Relaxed surfaces of Ti3SiO (Cmcm)

Miller indices refer to the conventional cell with roughly a = 3.2 Å, b = 10.3 Å, c = 8.0 Å. A slab's termination, or an adsorbate's site, needn't be the most stable one. Unless it was free, the lattice is the bulk crystal's, which may come from another functional.

A (130) slab with CO added as an adsorbate (1 C, 9 O, 8 Si and 24 Ti atoms), relaxed in RPBE with the first 20 atoms held:
42
Lattice="7.1024 0 0 0 8.0304 0 0 0 22.8358" pbc="T T F"
Si 2.076 6.023 5.986
Ti 7.065 4.479 6.508
Ti 4.61 6.023 6.504
Ti 7.065 7.567 6.508
O 4.961 0.033 6.564
O 4.961 3.982 6.564
Si 0.869 2.008 6.797
Ti 2.906 0.381 6.925
Ti 2.906 3.635 6.925
Ti 5.388 2.008 7.069
Si 6.921 6.023 8.46
Ti 2.392 6.023 8.611
Ti 4.922 4.402 8.819
Ti 4.922 7.643 8.819
O 2.787 0.012 9.006
O 2.787 4.004 9.006
Ti 0.669 0.441 9.132
Ti 0.669 3.574 9.132
Ti 3.222 2.008 9.363
Si 5.776 2.008 9.541
Si 4.772 6.025 10.785
Ti 0.229 6.018 10.967
Ti 2.768 4.469 11.17
Ti 2.772 7.577 11.165
O 0.633 4.019 11.338
O 0.637 8.022 11.335
Ti 5.597 0.401 11.531
Ti 5.595 3.621 11.525
Ti 1.026 2.005 11.707
Si 3.592 2.018 11.901
Ti 5.129 6.008 13.232
Ti 0.545 4.346 13.425
Ti 0.522 7.67 13.406
Si 2.531 6.026 13.48
O 5.594 4.064 13.714
O 5.597 7.932 13.723
Ti 3.472 0.473 13.949
Ti 5.839 1.985 13.894
Ti 3.446 3.611 13.93
Si 1.268 1.977 14.313
C 3.841 1.92 15.253
O 3.988 2.97 15.93

A (110) slab (6 O, 6 Si and 18 Ti atoms), relaxed in RPBE:
30
Lattice="5.4842 0 0 0 8.0304 0 0 0 23.014" pbc="T T F"
Si 1.824 2.008 7.45
Ti 0.784 4.399 7.535
Ti 0.784 7.646 7.535
Ti 4.055 6.023 8.419
O 4.531 4.017 8.484
O 4.531 8.029 8.484
Ti 5.032 2.008 8.688
Si 1.658 6.023 9.212
Ti 2.663 0.44 9.443
Ti 2.663 3.575 9.443
Ti 5.45 4.409 10.456
Ti 5.45 7.636 10.456
Si 1.03 2.008 10.732
Ti 3.142 6.023 11.352
O 3.627 0 11.507
O 3.627 4.015 11.507
Ti 4.112 2.008 11.662
Si 0.74 6.023 12.282
Ti 1.805 0.394 12.558
Ti 1.805 3.621 12.558
Ti 4.592 4.456 13.571
Ti 4.592 7.59 13.571
Si 0.112 2.008 13.802
Ti 2.223 6.023 14.326
O 2.723 0.002 14.53
O 2.723 4.014 14.53
Ti 3.2 2.008 14.595
Ti 0.986 0.384 15.479
Ti 0.986 3.631 15.479
Si 5.43 6.023 15.564

A (110) slab with CO added as an adsorbate (1 C, 7 O, 6 Si and 18 Ti atoms), relaxed in RPBE with the first 17 atoms held:
32
Lattice="5.4842 0 0 0 8.0304 0 0 0 23.014" pbc="T T F"
Si 1.824 2.008 6.2
Ti 0.784 4.399 6.285
Ti 0.784 7.646 6.285
O 4.531 4.017 7.234
Ti 4.055 6.023 7.169
O 4.531 8.029 7.234
Ti 5.032 2.008 7.438
Si 1.658 6.023 7.962
Ti 2.663 0.44 8.193
Ti 2.663 3.575 8.193
Ti 5.45 4.409 9.206
Ti 5.45 7.636 9.206
Si 1.03 2.008 9.482
Ti 3.142 6.023 10.102
O 3.627 0 10.257
O 3.627 4.015 10.257
Ti 4.112 2.008 10.412
Si 0.748 6.023 11.043
Ti 1.79 0.415 11.333
Ti 1.79 3.6 11.333
Ti 4.562 4.457 12.292
Ti 4.561 7.588 12.292
Si 0.079 2.008 12.546
Ti 2.222 6.023 13.087
O 2.7 4.036 13.193
O 2.7 8.009 13.193
Ti 3.201 2.008 13.512
Si 5.425 6.023 14.25
Ti 1.013 0.5 14.337
Ti 1.013 3.515 14.337
C 2.226 2.007 15.215
O 1.021 2.007 15.815

A (110) slab with CO added as an adsorbate (1 C, 7 O, 6 Si and 18 Ti atoms), relaxed in RPBE with the first 17 atoms held:
32
Lattice="5.4842 0 0 0 8.0304 0 0 0 23.014" pbc="T T F"
Si 1.824 2.008 6.2
Ti 0.784 4.399 6.285
Ti 0.784 7.646 6.285
O 4.531 4.017 7.234
Ti 4.055 6.023 7.169
O 4.531 8.029 7.234
Ti 5.032 2.008 7.438
Si 1.658 6.023 7.962
Ti 2.663 0.44 8.193
Ti 2.663 3.575 8.193
Ti 5.45 4.409 9.206
Ti 5.45 7.636 9.206
Si 1.03 2.008 9.482
Ti 3.142 6.023 10.102
O 3.627 0 10.257
O 3.627 4.015 10.257
Ti 4.112 2.008 10.412
Si 0.76 6.03 11.068
Ti 1.819 3.616 11.349
Ti 1.824 0.406 11.359
Ti 4.553 4.446 12.251
Ti 4.56 7.627 12.257
Si 0.107 2.001 12.392
Ti 2.279 6.045 13.134
O 2.697 0.03 13.323
O 2.739 3.986 13.302
Ti 3.436 1.99 13.656
Ti 0.907 3.524 14.206
Si 5.419 6.019 14.17
Ti 0.831 0.503 14.265
C 5.229 2.214 15.097
O 4.537 1.145 15.383
